Relaxed structures: P63/mmc AlTi4N3(0001) on Pnma CaZrO3(001)

12 cells of AlTi4N3(0001) on 2 of CaZrO3(001), with [11-20] along [100]; the film is strained by +3.4% and −3.2% in the plane and +0.1% along its normal. The learned potential PET-MAD placed the film on the substrate, for up to three pairs of terminations. DFT then relaxed up to 6 Å on each side of the interface, with the rest of the substrate held and the rest of the film rigid, and the same atoms of each slab alone.

The interface (12 Al, 28 Ca, 36 N, 84 O, 48 Ti and 28 Zr atoms), relaxed in r2SCAN+rVV10:
236
Lattice="5.7655 0 0 0 15.9971 0 0 0 43.2" pbc="T T F"
O 2.029 0.068 6.806
O 2.03 3.935 6.808
O 2.029 8.067 6.806
O 2.03 11.934 6.808
O 5.543 6.001 6.997
O 5.543 13.999 6.997
Ca 3.173 6.002 7.315
Ca 3.173 14 7.315
Ca 3.115 2.001 7.529
Ca 3.115 9.999 7.529
O 5.495 2.001 7.595
Zr 0.277 4.067 7.634
Zr 0.278 7.933 7.634
O 5.495 9.999 7.595
Zr 0.277 12.066 7.634
Zr 0.278 15.931 7.634
O 4.092 4.366 8.736
O 4.093 7.634 8.737
O 4.092 12.365 8.736
O 4.093 15.633 8.737
O 1.03 4.343 9.44
O 1.03 7.654 9.438
O 1.03 12.341 9.44
O 1.03 15.653 9.438
O 2.599 2 9.761
O 2.599 9.998 9.761
Zr 2.924 0.001 10.368
Zr 2.924 3.998 10.368
Ca 5.446 5.999 10.351
Zr 2.924 8 10.368
Zr 2.924 11.996 10.368
Ca 5.446 13.998 10.351
Ca 0.325 2 10.526
Ca 0.325 9.998 10.526
O 3.122 5.999 10.981
O 3.122 13.998 10.981
O 4.588 0.486 11.523
O 4.587 3.514 11.524
O 4.588 8.484 11.523
O 4.587 11.513 11.524
O 1.732 0.454 12.088
O 1.732 3.545 12.088
O 1.732 8.453 12.088
O 1.732 11.544 12.088
O 0.239 5.999 12.587
O 0.239 13.998 12.587
Ca 3.185 2 13.109
Ca 3.185 9.998 13.109
Zr 0 0 13.184
Zr 0 3.999 13.184
Zr 0 7.999 13.184
Zr 0 11.998 13.184
Ca 2.581 5.999 13.259
Ca 2.581 13.998 13.259
O 5.527 2 13.781
O 5.527 9.998 13.781
O 4.034 4.454 14.281
O 4.034 7.544 14.281
O 4.034 12.452 14.281
O 4.034 15.543 14.281
O 1.151 4.454 14.874
O 1.151 7.544 14.874
O 1.151 12.452 14.874
O 1.151 15.543 14.874
O 2.644 2 15.373
O 2.644 9.998 15.373
Ca 5.464 5.999 15.895
Ca 5.464 13.998 15.895
Zr 2.883 0 15.97
Ca 0.302 2 16.045
Zr 2.883 3.999 15.97
Zr 2.883 7.999 15.97
Ca 0.302 9.998 16.045
Zr 2.883 11.998 15.97
O 3.122 5.999 16.567
O 3.122 13.998 16.567
O 4.615 0.454 17.067
O 4.615 3.545 17.067
O 4.615 8.453 17.067
O 4.615 11.544 17.067
O 1.732 0.454 17.66
O 1.732 3.545 17.66
O 1.732 8.453 17.66
O 1.732 11.544 17.66
O 0.239 5.999 18.159
O 0.239 13.998 18.159
Ca 3.185 2 18.681
Ca 3.185 9.998 18.681
Zr 0 0 18.756
Zr 0 3.999 18.756
Ca 2.581 5.999 18.831
Zr 0 7.999 18.756
Zr 0 11.998 18.756
Ca 2.581 13.998 18.831
O 5.527 2 19.354
O 5.527 9.998 19.354
O 4.034 4.454 19.852
O 4.034 7.544 19.852
O 4.034 12.452 19.852
O 4.034 15.543 19.852
O 1.12 4.424 20.438
O 1.121 7.574 20.441
O 1.157 12.467 20.436
O 1.155 15.521 20.433
O 2.618 1.997 20.92
O 2.625 10.001 20.924
Ca 5.41 5.997 21.305
Ca 5.451 13.994 21.374
Zr 2.855 0.03 21.524
Zr 2.878 3.988 21.542
Zr 2.878 8.013 21.547
Zr 2.86 11.966 21.532
Ca 0.248 2.088 21.675
Ca 0.24 9.923 21.689
O 3.008 6 21.999
O 3.158 13.997 22.041
O 4.513 3.514 22.723
O 4.522 0.53 22.776
O 4.503 8.49 22.751
O 4.521 11.475 22.803
O 1.673 0.487 23.2
O 1.654 3.591 23.222
O 1.645 8.416 23.226
O 1.667 11.511 23.2
O 5.324 6 23.512
O 0.289 14.004 23.591
Ca 3.22 2.103 24.151
Ca 3.204 9.91 24.17
Ca 2.727 13.994 24.203
Ca 3.095 5.993 24.272
Zr 0.021 15.919 24.343
Zr 0.121 4.306 24.438
Zr 0.131 7.686 24.448
Zr 0.039 12.109 24.373
O 5.45 1.675 25.528
O 4.145 15.246 25.547
O 4.042 4.125 25.554
O 4.074 7.865 25.619
O 5.431 10.387 25.629
O 4.192 12.792 25.58
Ti 5.428 14.104 26.929
Ti 4.072 0.723 26.969
Ti 1.169 0.765 27.023
Ti 5.471 3.289 27.018
Ti 2.642 3.416 27.007
Ti 4.104 5.946 27.037
Ti 1.151 5.974 27.008
Ti 2.678 8.576 27.021
Ti 5.516 8.739 27.046
Ti 4.065 11.361 26.999
Ti 2.629 14.102 27.038
Ti 1.168 11.301 27.062
N 2.629 6.889 28.131
N 5.509 6.919 28.148
N 2.611 12.291 28.096
N 5.506 12.263 28.118
N 1.166 14.941 28.13
N 2.627 1.616 28.162
N 5.493 1.57 28.207
N 1.17 4.229 28.176
N 4.064 4.221 28.212
N 1.207 9.541 28.162
N 4.041 9.571 28.158
N 4.056 14.93 28.184
Ti 2.614 10.509 29.335
Ti 2.62 15.832 29.349
Ti 1.187 2.5 29.364
Ti 4.05 2.493 29.376
Ti 2.619 5.181 29.353
Ti 5.506 5.162 29.371
Ti 1.181 7.803 29.355
Ti 4.062 7.809 29.367
Ti 5.499 10.47 29.363
Ti 1.167 13.137 29.352
Ti 4.061 13.118 29.356
Ti 5.51 15.806 29.357
N 1.178 0.71 30.615
N 4.059 0.709 30.62
N 2.618 3.377 30.621
N 5.503 3.371 30.625
N 1.182 6.043 30.623
N 4.061 6.038 30.624
N 2.622 8.703 30.619
N 5.506 8.703 30.617
N 1.175 11.381 30.611
N 4.059 11.373 30.621
N 2.616 14.047 30.605
N 5.501 14.039 30.613
Ti 2.618 1.6 31.868
Ti 5.501 1.6 31.868
Ti 1.177 4.266 31.868
Ti 4.06 4.266 31.868
Ti 2.618 6.933 31.868
Ti 5.501 6.933 31.868
Ti 1.177 9.599 31.868
Ti 4.06 9.599 31.868
Ti 2.618 12.265 31.868
Ti 5.501 12.265 31.868
Ti 1.177 14.931 31.868
Ti 4.06 14.931 31.868
N 1.18 2.503 33.065
N 4.062 2.503 33.065
N 2.621 5.169 33.065
N 5.504 5.169 33.065
N 1.18 7.835 33.065
N 4.062 7.835 33.065
N 2.621 10.501 33.065
N 5.504 10.501 33.065
N 1.18 13.168 33.065
N 4.062 13.168 33.065
N 2.621 15.834 33.065
N 5.504 15.834 33.065
Ti 1.18 0.739 34.213
Ti 4.062 0.739 34.213
Ti 2.621 3.405 34.213
Ti 5.504 3.405 34.213
Ti 1.18 6.071 34.213
Ti 4.062 6.071 34.213
Ti 2.621 8.737 34.213
Ti 5.504 8.737 34.213
Ti 1.18 11.403 34.213
Ti 4.062 11.403 34.213
Ti 2.621 14.07 34.213
Ti 5.504 14.07 34.213
Al 2.621 1.679 36.432
Al 5.504 1.679 36.432
Al 1.18 4.345 36.432
Al 4.062 4.345 36.432
Al 2.621 7.011 36.432
Al 5.504 7.011 36.432
Al 1.18 9.678 36.432
Al 4.062 9.678 36.432
Al 2.621 12.344 36.432
Al 5.504 12.344 36.432
Al 1.18 15.01 36.432
Al 4.062 15.01 36.432

The strained slab of P63/mmc AlTi4N3(0001) alone (12 Al, 36 N and 48 Ti atoms), relaxed in r2SCAN+rVV10:
96
Lattice="5.7655 0 0 0 15.9971 0 0 0 23.04" pbc="T T F"
Ti 1.035 0.77 6.833
Ti 3.917 0.77 6.833
Ti 2.476 3.437 6.833
Ti 5.359 3.437 6.833
Ti 1.035 6.103 6.833
Ti 3.917 6.103 6.833
Ti 2.476 8.769 6.833
Ti 5.359 8.769 6.833
Ti 1.035 11.435 6.833
Ti 3.917 11.435 6.833
Ti 2.476 14.101 6.833
Ti 5.359 14.101 6.833
N 2.476 1.668 7.943
N 5.359 1.668 7.943
N 1.034 4.334 7.943
N 3.917 4.334 7.943
N 2.476 7 7.943
N 5.359 7 7.943
N 1.034 9.666 7.943
N 3.917 9.666 7.943
N 2.476 12.332 7.943
N 5.359 12.332 7.943
N 1.034 14.998 7.943
N 3.917 14.998 7.943
Ti 1.034 2.57 9.152
Ti 3.917 2.57 9.152
Ti 2.476 5.237 9.152
Ti 5.359 5.237 9.152
Ti 1.034 7.903 9.152
Ti 3.917 7.903 9.152
Ti 2.476 10.569 9.152
Ti 5.359 10.569 9.152
Ti 1.034 13.235 9.152
Ti 3.917 13.235 9.152
Ti 2.476 15.902 9.152
Ti 5.359 15.902 9.152
N 1.034 0.793 10.419
N 3.917 0.792 10.419
N 2.476 3.459 10.419
N 5.359 3.459 10.419
N 1.034 6.125 10.419
N 3.917 6.125 10.419
N 2.476 8.791 10.419
N 5.359 8.791 10.419
N 1.034 11.457 10.419
N 3.917 11.457 10.419
N 2.476 14.123 10.419
N 5.359 14.123 10.419
Ti 2.475 1.679 11.661
Ti 5.358 1.679 11.661
Ti 1.034 4.346 11.661
Ti 3.917 4.346 11.661
Ti 2.475 7.012 11.661
Ti 5.358 7.012 11.661
Ti 1.034 9.678 11.661
Ti 3.917 9.678 11.661
Ti 2.475 12.344 11.661
Ti 5.358 12.344 11.661
Ti 1.034 15.01 11.661
Ti 3.917 15.01 11.661
N 1.036 2.582 12.859
N 3.919 2.582 12.859
N 2.478 5.248 12.859
N 5.36 5.248 12.859
N 1.036 7.914 12.859
N 3.919 7.914 12.859
N 2.478 10.581 12.859
N 5.36 10.581 12.859
N 1.036 13.247 12.859
N 3.919 13.247 12.859
N 2.478 15.913 12.859
N 5.36 15.913 12.859
Ti 1.036 0.818 14.007
Ti 3.919 0.818 14.007
Ti 2.478 3.484 14.007
Ti 5.36 3.484 14.007
Ti 1.036 6.15 14.007
Ti 3.919 6.15 14.007
Ti 2.478 8.816 14.007
Ti 5.36 8.816 14.007
Ti 1.036 11.482 14.007
Ti 3.919 11.482 14.007
Ti 2.478 14.149 14.007
Ti 5.36 14.149 14.007
Al 2.478 1.758 16.226
Al 5.36 1.758 16.226
Al 1.036 4.424 16.226
Al 3.919 4.424 16.226
Al 2.478 7.091 16.226
Al 5.36 7.091 16.226
Al 1.036 9.757 16.226
Al 3.919 9.757 16.226
Al 2.478 12.423 16.226
Al 5.36 12.423 16.226
Al 1.036 15.089 16.226
Al 3.919 15.089 16.226

The interface (12 Al, 28 Ca, 36 N, 84 O, 48 Ti and 28 Zr atoms), relaxed in r2SCAN+rVV10:
236
Lattice="5.7655 0 0 0 15.9971 0 0 0 43.2" pbc="T T F"
O 2.029 0.068 6.782
O 2.03 3.935 6.784
O 2.029 8.067 6.782
O 2.03 11.934 6.784
O 5.543 6.001 6.973
O 5.543 13.999 6.973
Ca 3.173 6.002 7.291
Ca 3.173 14 7.291
Ca 3.115 2.001 7.505
Ca 3.115 9.999 7.505
O 5.495 2.001 7.571
Zr 0.277 4.067 7.611
Zr 0.278 7.933 7.61
O 5.495 9.999 7.571
Zr 0.277 12.066 7.611
Zr 0.278 15.931 7.61
O 4.092 4.366 8.713
O 4.093 7.634 8.714
O 4.092 12.365 8.713
O 4.093 15.633 8.714
O 1.03 4.343 9.416
O 1.03 7.654 9.415
O 1.03 12.341 9.416
O 1.03 15.653 9.415
O 2.599 2 9.738
O 2.599 9.998 9.738
Zr 2.924 0.001 10.344
Zr 2.924 3.998 10.345
Ca 5.446 5.999 10.328
Zr 2.924 8 10.344
Zr 2.924 11.996 10.345
Ca 5.446 13.998 10.328
Ca 0.325 2 10.502
Ca 0.325 9.998 10.502
O 3.122 5.999 10.957
O 3.122 13.998 10.957
O 4.588 0.486 11.499
O 4.587 3.514 11.5
O 4.588 8.484 11.499
O 4.587 11.513 11.5
O 1.732 0.454 12.064
O 1.732 3.545 12.064
O 1.732 8.453 12.064
O 1.732 11.544 12.064
O 0.239 5.999 12.563
O 0.239 13.998 12.563
Ca 3.185 2 13.085
Ca 3.185 9.998 13.085
Zr 0 0 13.16
Zr 0 3.999 13.16
Ca 2.581 5.999 13.235
Zr 0 7.999 13.16
Zr 0 11.998 13.16
Ca 2.581 13.998 13.235
O 5.527 2 13.758
O 5.527 9.998 13.758
O 4.034 4.454 14.257
O 4.034 7.544 14.257
O 4.034 12.452 14.257
O 4.034 15.543 14.257
O 1.151 4.454 14.85
O 1.151 7.544 14.85
O 1.151 12.452 14.85
O 1.151 15.543 14.85
O 2.644 2 15.349
O 2.644 9.998 15.349
Zr 2.883 0 15.946
Zr 2.883 3.999 15.946
Ca 5.464 5.999 15.871
Zr 2.883 7.999 15.946
Zr 2.883 11.998 15.946
Ca 5.464 13.998 15.871
Ca 0.302 2 16.021
Ca 0.302 9.998 16.021
O 3.122 5.999 16.544
O 3.122 13.998 16.544
O 4.615 0.454 17.043
O 4.615 3.545 17.043
O 4.615 8.453 17.043
O 4.615 11.544 17.043
O 1.732 0.454 17.636
O 1.732 3.545 17.636
O 1.732 8.453 17.636
O 1.732 11.544 17.636
O 0.239 5.999 18.135
O 0.239 13.998 18.135
Zr 0 0 18.732
Ca 3.185 2 18.657
Zr 0 3.999 18.732
Zr 0 7.999 18.732
Ca 3.185 9.998 18.657
Zr 0 11.998 18.732
Ca 2.581 5.999 18.807
Ca 2.581 13.998 18.807
O 5.527 2 19.33
O 5.527 9.998 19.33
O 4.034 4.454 19.829
O 4.034 7.544 19.829
O 4.034 12.452 19.829
O 4.034 15.543 19.829
O 1.147 4.487 20.404
O 1.155 7.565 20.43
O 1.156 12.424 20.436
O 1.149 15.503 20.403
O 2.606 2.002 20.896
O 2.666 10.001 20.912
Ca 5.456 5.985 21.403
Ca 5.463 13.994 21.411
Zr 2.838 0.009 21.52
Zr 2.839 3.991 21.526
Zr 2.903 8.004 21.508
Zr 2.908 11.995 21.518
Ca 0.257 2.007 21.611
Ca 0.337 10.012 21.558
O 3.141 6.002 22.084
O 3.146 14 22.084
O 4.532 0.511 22.628
O 4.537 3.502 22.625
O 4.665 8.502 22.603
O 4.684 11.539 22.629
O 1.577 0.502 23.16
O 1.58 3.515 23.172
O 1.793 8.445 23.216
O 1.821 11.549 23.228
O 0.259 5.982 23.671
O 0.29 14.021 23.671
Ca 3.043 1.994 24.228
Ca 3.219 9.966 24.249
Zr 5.634 4.027 24.321
Ca 2.612 6.084 24.328
Zr 0.034 7.957 24.258
Zr 0.06 12.022 24.295
Ca 2.64 13.903 24.331
Zr 5.642 15.955 24.293
O 5.667 10.003 25.025
O 5.248 2.006 25.079
O 3.775 4.398 25.181
O 4.085 7.6 25.237
O 3.783 15.619 25.184
O 4.204 12.528 25.343
Al 0.264 9.943 26.899
Al 4.997 2.015 26.956
Al 3.469 4.465 26.971
Al 1.504 7.403 27.033
Al 4.42 7.397 27.004
Al 1.64 12.468 27.031
Al 3.535 15.472 26.974
Al 0.64 4.645 27.117
Al 4.546 12.646 27.106
Al 0.641 15.264 27.07
Al 1.992 1.976 27.192
Al 3.087 10.029 27.269
Ti 3.211 6.313 29.142
Ti 4.746 3.651 29.229
Ti 4.692 8.988 29.218
Ti 1.903 14.317 29.225
Ti 4.769 14.34 29.21
Ti 0.436 0.998 29.259
Ti 3.332 0.987 29.258
Ti 1.867 3.658 29.319
Ti 0.337 6.327 29.279
Ti 1.788 8.993 29.31
Ti 0.368 11.643 29.251
Ti 3.249 11.676 29.309
N 1.87 0.095 30.398
N 4.754 0.091 30.406
N 0.416 2.766 30.41
N 3.307 2.754 30.414
N 1.814 5.443 30.401
N 4.688 5.421 30.382
N 0.36 8.089 30.416
N 3.253 8.089 30.391
N 1.812 10.768 30.427
N 4.695 10.754 30.407
N 0.419 13.431 30.385
N 3.307 13.44 30.408
Ti 1.853 1.855 31.615
Ti 4.735 1.864 31.61
Ti 0.392 4.517 31.611
Ti 3.282 4.536 31.602
Ti 1.829 7.173 31.602
Ti 4.7 7.189 31.593
Ti 0.378 9.854 31.616
Ti 3.267 9.862 31.613
Ti 1.833 12.523 31.614
Ti 4.723 12.536 31.608
Ti 0.411 15.183 31.599
Ti 3.294 15.183 31.599
N 0.396 0.969 32.864
N 3.279 0.969 32.864
N 1.837 3.635 32.864
N 4.72 3.635 32.864
N 0.396 6.301 32.864
N 3.279 6.301 32.864
N 1.837 8.967 32.864
N 4.72 8.967 32.864
N 0.396 11.633 32.864
N 3.279 11.633 32.864
N 1.837 14.3 32.864
N 4.72 14.3 32.864
Ti 1.834 0.066 34.1
Ti 4.716 0.066 34.1
Ti 0.392 2.732 34.1
Ti 3.275 2.732 34.1
Ti 1.834 5.398 34.1
Ti 4.716 5.398 34.1
Ti 0.392 8.064 34.1
Ti 3.275 8.064 34.1
Ti 1.834 10.73 34.1
Ti 4.716 10.73 34.1
Ti 0.392 13.397 34.1
Ti 3.275 13.397 34.1
N 1.835 1.832 35.335
N 4.717 1.832 35.335
N 0.393 4.498 35.335
N 3.276 4.498 35.335
N 1.835 7.165 35.335
N 4.717 7.165 35.335
N 0.393 9.831 35.335
N 3.276 9.831 35.335
N 1.835 12.497 35.335
N 4.717 12.497 35.335
N 0.393 15.163 35.335
N 3.276 15.163 35.335
Ti 0.394 0.927 36.462
Ti 3.276 0.927 36.462
Ti 1.835 3.593 36.462
Ti 4.718 3.593 36.462
Ti 0.394 6.259 36.462
Ti 3.276 6.259 36.462
Ti 1.835 8.926 36.462
Ti 4.718 8.926 36.462
Ti 0.394 11.592 36.462
Ti 3.276 11.592 36.462
Ti 1.835 14.258 36.462
Ti 4.718 14.258 36.462

The strained slab of P63/mmc AlTi4N3(0001) alone (12 Al, 36 N and 48 Ti atoms), relaxed in r2SCAN+rVV10:
96
Lattice="5.7655 0 0 0 15.9971 0 0 0 23.04" pbc="T T F"
Al 1.843 1.912 6.796
Al 4.726 1.912 6.796
Al 0.403 4.578 6.796
Al 3.285 4.578 6.796
Al 1.844 7.244 6.796
Al 4.726 7.244 6.796
Al 0.402 9.911 6.796
Al 3.285 9.911 6.796
Al 1.844 12.576 6.796
Al 4.727 12.576 6.796
Al 0.402 15.243 6.796
Al 3.285 15.243 6.796
Ti 0.403 0.985 9.016
Ti 3.286 0.985 9.016
Ti 1.845 3.651 9.016
Ti 4.727 3.651 9.016
Ti 0.403 6.317 9.016
Ti 3.286 6.317 9.016
Ti 1.844 8.983 9.016
Ti 4.727 8.983 9.016
Ti 0.403 11.65 9.017
Ti 3.286 11.649 9.016
Ti 1.845 14.316 9.016
Ti 4.727 14.316 9.016
N 1.845 0.085 10.175
N 4.727 0.085 10.175
N 0.403 2.751 10.175
N 3.286 2.751 10.175
N 1.845 5.417 10.175
N 4.727 5.417 10.175
N 0.403 8.084 10.175
N 3.286 8.083 10.175
N 1.845 10.75 10.175
N 4.727 10.75 10.175
N 0.403 13.416 10.175
N 3.286 13.416 10.176
Ti 1.845 1.841 11.38
Ti 4.727 1.841 11.38
Ti 0.403 4.507 11.379
Ti 3.286 4.507 11.379
Ti 1.845 7.173 11.379
Ti 4.727 7.173 11.38
Ti 0.403 9.84 11.379
Ti 3.286 9.84 11.379
Ti 1.845 12.506 11.38
Ti 4.728 12.505 11.38
Ti 0.404 15.172 11.379
Ti 3.286 15.172 11.379
N 0.404 0.953 12.628
N 3.286 0.953 12.628
N 1.845 3.619 12.628
N 4.728 3.619 12.628
N 0.404 6.285 12.628
N 3.286 6.285 12.628
N 1.845 8.952 12.628
N 4.728 8.952 12.628
N 0.404 11.618 12.628
N 3.286 11.618 12.628
N 1.845 14.284 12.628
N 4.728 14.284 12.628
Ti 1.841 0.05 13.864
Ti 4.724 0.05 13.864
Ti 0.4 2.716 13.864
Ti 3.283 2.716 13.864
Ti 1.841 5.383 13.864
Ti 4.724 5.383 13.864
Ti 0.4 8.049 13.864
Ti 3.283 8.049 13.864
Ti 1.841 10.715 13.864
Ti 4.724 10.715 13.864
Ti 0.4 13.381 13.864
Ti 3.283 13.381 13.864
N 1.842 1.817 15.099
N 4.725 1.817 15.099
N 0.401 4.483 15.099
N 3.284 4.483 15.099
N 1.842 7.149 15.099
N 4.725 7.149 15.099
N 0.401 9.815 15.099
N 3.284 9.815 15.099
N 1.842 12.482 15.099
N 4.725 12.482 15.099
N 0.401 15.148 15.099
N 3.284 15.148 15.099
Ti 0.402 0.911 16.226
Ti 3.284 0.911 16.226
Ti 1.843 3.578 16.226
Ti 4.726 3.578 16.226
Ti 0.402 6.244 16.226
Ti 3.284 6.244 16.226
Ti 1.843 8.91 16.226
Ti 4.726 8.91 16.226
Ti 0.402 11.576 16.226
Ti 3.284 11.576 16.226
Ti 1.843 14.242 16.226
Ti 4.726 14.242 16.226
